Relaxed point defects in Ga2Se3 (Cc)

Each is one defect in a periodic cell, named by the atoms that it adds and removes. Nearby atoms may have rearranged, and its site needn't be the most stable one. Unless it was free, the lattice is the bulk crystal's, which may come from another functional.

One Ga vacancy (Ga23Se36, net moment 0.9 μB), relaxed in r2SCAN+rVV10:
59
Lattice="-7.8681 -5.8506 -6.308 -15.7362 0 -12.616 4.2882 0 -12.6042" pbc="T T T"
Se -18.264 -4.92 -27.679
Se -14.748 -3.034 -27.611
Ga -17.987 -4.854 -25.25
Ga -14.846 -2.902 -25.141
Se -12.564 -2.731 -24.474
Se -15.845 -4.88 -24.34
Ga -12.652 -2.861 -22.101
Ga -9.047 -0.995 -22.06
Se -16.879 -3.049 -21.351
Se -10.263 -3.022 -21.41
Se -20.387 -4.932 -21.338
Se -13.727 -4.94 -21.336
Se -7.078 -4.932 -21.322
Se -6.877 -0.93 -21.186
Se -13.609 -0.949 -21.094
Ga -10.312 -2.981 -18.951
Ga -20.137 -4.883 -18.884
Ga -13.483 -4.877 -18.915
Ga -6.854 -4.89 -18.866
Ga -17.038 -2.959 -18.91
Ga -3.748 -2.96 -18.822
Se -14.688 -2.85 -18.177
Se -7.974 -2.81 -18.211
Se -4.842 -0.976 -18.168
Se -11.452 -0.925 -18.217
Se -4.666 -5.014 -18.028
Se -17.966 -4.909 -18.004
Se -11.316 -4.897 -18.047
Ga -8.032 -2.891 -15.754
Ga -1.345 -2.89 -15.771
Ga -4.512 -1.013 -15.828
Ga -11.122 -0.93 -15.792
Ga -14.668 -2.847 -15.746
Se -12.299 -2.975 -15.173
Se -9.234 -4.907 -15.02
Se -5.71 -3.034 -15.001
Se -2.342 -0.953 -14.918
Se -15.699 -0.926 -14.884
Se -8.988 -0.945 -14.858
Se -15.441 -4.862 -14.466
Ga -12.561 -2.979 -12.773
Ga -8.979 -4.879 -12.588
Ga -5.834 -2.96 -12.568
Se -14.073 -4.845 -12.48
Se -10.262 -2.906 -11.896
Se -3.464 -2.837 -11.917
Se -13.637 -0.95 -11.9
Se -6.968 -0.915 -11.78
Se -0.381 -0.908 -11.839
Se -6.825 -4.898 -11.681
Ga -3.476 -2.934 -9.477
Ga -10.21 -2.893 -9.427
Ga -0.011 -0.969 -9.419
Ga -6.605 -1.005 -9.347
Se -7.865 -3.021 -8.702
Se -4.403 -0.992 -8.578
Se -5.62 -2.869 -5.609
Se -2.468 -0.934 -5.548
Ga -2.147 -1.008 -3.112
